Relaxed surfaces of EuAg12Cd11Ga12Te36 (Cm)

Miller indices refer to the conventional cell with roughly a = 12.9 Å, b = 26.6 Å, c = 14.9 Å, beta = 115.8°. A slab's termination, or an adsorbate's site, needn't be the most stable one. Unless it was free, the lattice is the bulk crystal's, which may come from another functional.

A (010) slab (12 Ag, 11 Cd, 1 Eu, 12 Ga and 36 Te atoms, net moment 7 μB), relaxed in r2SCAN+rVV10 with the first 24 atoms held:
72
Lattice="12.9027 0 0 -6.4548 13.4143 0 0 0 26.6552" pbc="T T F"
Te 1.834 4.346 12.127
Ag 9.636 6.664 12.077
Te 1.578 13.366 12.119
Te 1.66 0.02 12.175
Ga 3.17 2.114 12.169
Ga 9.495 2.062 12.17
Te 8.16 4.319 12.201
Ag 3.239 6.76 12.19
Te 7.88 8.843 12.172
Te 1.425 8.862 12.218
Cd -3.258 11.085 12.221
Cd 3.215 11.088 12.202
Ag 6.57 0.124 14.413
Te 10.977 1.906 14.413
Te 4.701 2.163 14.413
Cd 6.425 4.42 14.413
Eu -0.258 4.543 14.413
Te 4.857 6.732 14.413
Te -1.884 7.147 14.413
Ga 6.337 8.84 14.413
Ga -0.17 9.041 14.413
Te 4.957 11.061 14.413
Te -1.506 11.269 14.413
Ag -6.372 13.376 14.413
Te 8.171 0.062 7.319
Te 1.699 0.045 7.356
Te 1.623 4.211 7.481
Te 8.055 4.243 7.546
Te 7.757 8.846 7.775
Te 1.313 8.866 7.785
Ga 2.764 2.118 8.363
Ga 9.197 2.133 8.377
Ag 2.67 6.567 8.402
Cd -3.694 11.1 8.392
Cd 2.759 11.13 8.398
Ag 9.123 6.586 8.49
Ag 0.267 13.341 9.673
Ag -6.146 13.405 9.753
Cd 0.143 4.404 9.857
Cd 6.513 4.461 9.886
Ga 6.346 8.872 9.942
Te 4.786 2.063 10.03
Te -1.504 6.664 9.972
Te 4.883 6.727 9.976
Ga -0.083 8.841 9.961
Te -1.453 11.104 10.017
Te 5.016 11.158 10.007
Te 11.191 2.085 10.079
Te 1.491 8.791 16.509
Te 8.277 4.43 16.581
Te 7.947 8.782 16.552
Te 1.673 0.038 16.661
Ga 9.531 2.089 16.68
Ga 3.187 2.157 16.681
Te 1.908 4.474 16.685
Cd 3.283 11.148 16.709
Cd -3.188 11.155 16.692
Te 1.599 13.376 16.714
Ag -2.859 6.658 16.946
Ag 3.645 6.727 16.899
Cd 6.034 4.43 18.225
Ga -0.502 8.797 18.213
Ga 5.942 8.862 18.225
Ag 5.879 13.276 18.187
Cd -0.363 4.363 18.272
Ag -0.62 13.206 18.268
Te 10.986 2.155 18.827
Te 4.596 2.157 18.85
Te -1.722 10.853 19.076
Te 4.775 10.947 19.082
Te -1.459 6.711 19.312
Te 4.976 6.777 19.31

A (001) slab (12 Ag, 11 Cd, 1 Eu, 12 Ga and 36 Te atoms, net moment 6.9 μB), relaxed in r2SCAN+rVV10 with the first 24 atoms held:
72
Lattice="12.9027 0 0 6.4513 13.2954 0 0 0 26.8065" pbc="T T F"
Te 11.018 0 11.852
Ag 3.239 2.223 12.239
Ag 9.69 11.073 12.239
Te 4.857 0 12.267
Ag 9.636 2.336 12.335
Te 4.858 4.442 12.259
Te 11.362 4.45 12.331
Ag 9.676 6.634 12.307
Ag 16.127 6.661 12.307
Te 4.911 8.845 12.331
Te 11.309 8.853 12.259
Ag 16.087 10.959 12.335
Eu 12.645 0 14.456
Cd 6.425 0 14.579
Cd 6.409 4.42 14.594
Cd 12.861 8.875 14.594
Te 8.16 2.212 14.68
Te 1.834 2.286 14.654
Cd 12.94 4.444 14.656
Te 8.177 6.613 14.657
Te 14.628 6.683 14.657
Cd 6.489 8.852 14.656
Te 8.285 11.01 14.654
Te 14.612 11.084 14.68
Te 11.408 0 7.571
Te 4.992 4.439 7.834
Te 11.443 8.856 7.834
Te 5.023 0 7.875
Te 11.467 4.415 7.878
Te 5.016 8.88 7.878
Cd 10.041 2.162 8.657
Cd 10.054 6.635 8.717
Cd 3.603 6.66 8.717
Cd 16.493 11.134 8.657
Cd 3.631 2.219 8.777
Cd 10.082 11.077 8.777
Ga 12.689 0 9.891
Ga 6.294 4.445 10.124
Ga 12.746 8.851 10.124
Ga 6.335 0 10.163
Te 1.315 2.182 10.226
Te 7.802 2.246 10.232
Ga 12.763 4.426 10.173
Ga 6.312 8.87 10.173
Te 14.253 11.049 10.232
Te 7.766 11.113 10.226
Te 7.807 6.647 10.256
Te 14.258 6.648 10.256
Te 4.706 0 16.821
Te 11.087 4.406 16.816
Te 4.686 4.466 16.816
Te 11.137 8.829 16.816
Te 4.636 8.89 16.816
Ga 3.148 2.229 16.944
Ga 9.533 6.636 16.936
Ga 15.984 6.66 16.936
Ga 9.6 11.066 16.944
Ga 9.428 2.235 17.033
Ga 15.879 11.061 17.033
Te 10.953 0 17.058
Ag 0.473 0 18.319
Ag 13.357 4.417 18.324
Ag 6.906 8.878 18.324
Ag 6.88 4.544 18.411
Ag 13.331 8.752 18.411
Ag 6.912 0 18.452
Te 1.836 2.21 19.107
Te 8.287 11.085 19.107
Te 8.153 2.289 19.213
Te 14.766 6.586 19.154
Te 8.314 6.71 19.154
Te 14.605 11.006 19.213
